Relaxed crystal structures

RbPbCl3 (Pm-3m), relaxed in r2SCAN+rVV10:
{"group": "Pm-3m", "cell": {"a": 5.612}, "sites": [["Rb", "1a", 0, 0, 0], ["Pb", "1b", 0.5, 0.5, 0.5], ["Cl", "3c", 0, 0.5, 0.5]]}

RbPbCl3 (P63/mmc), relaxed in r2SCAN+rVV10:
{"group": "P6_3/mmc", "cell": {"a": 5.005, "c": 17.15}, "sites": [["Rb", "2a", 0, 0, 0], ["Pb", "2c", "1/3", "2/3", 0.25], ["Cl", "2b", 0, 0, 0.25], ["Cl", "4f", "1/3", "2/3", 0.0891]]}

RbPbCl3 (P4/nmm), relaxed in r2SCAN+rVV10:
{"group": "P4/nmm", "origin": 2, "cell": {"a": 4.512, "c": 14.257}, "sites": [["Rb", "2c", 0.25, 0.25, 0.6017], ["Pb", "2c", 0.25, 0.25, 0.1299], ["Cl", "2a", 0.75, 0.25, 0], ["Cl", "2c", 0.25, 0.25, 0.8162], ["Cl", "2c", 0.25, 0.25, 0.368]]}

RbPbCl3 (R3m), relaxed in r2SCAN+rVV10:
{"group": "R3m", "cell": {"a": 7.87, "c": 9.99}, "sites": [["Rb", "3a", 0, 0, 0.561], ["Pb", "3a", 0, 0, 0.0098], ["Cl", "9b", 0.8269, 0.1731, 0.1626]]}

RbPbCl3 (I4mm), relaxed in r2SCAN+rVV10:
{"group": "I4mm", "cell": {"a": 5.649, "c": 11.447}, "sites": [["Rb", "2a", 0, 0, 0.653], ["Pb", "2a", 0, 0, -0.0051], ["Cl", "2a", 0, 0, 0.2189], ["Cl", "4b", 0, 0.5, 0.0054]]}

RbPbCl3 (R3m), relaxed in r2SCAN+rVV10:
{"group": "R3m", "cell": {"a": 8.714, "c": 11.209}, "sites": [["Rb", "3a", 0, 0, 0], ["Pb", "3a", 0, 0, 0.3603], ["Cl", "9b", 0.8605, 0.1395, 0.2234]]}

RbPbCl3 (Cm), relaxed in r2SCAN+rVV10:
{"group": "Cm", "cell": {"a": 10.443, "b": 5.416, "c": 5.855, "beta": 94.9}, "sites": [["Rb", "2a", 0.6852, 0, 0.5122], ["Pb", "2a", -0.0072, 0, 0.0579], ["Cl", "2a", 0.2442, 0, 0.1654], ["Cl", "2a", -0.0032, 0, 0.5614], ["Cl", "2a", 0.5555, 0, 0.9891]]}
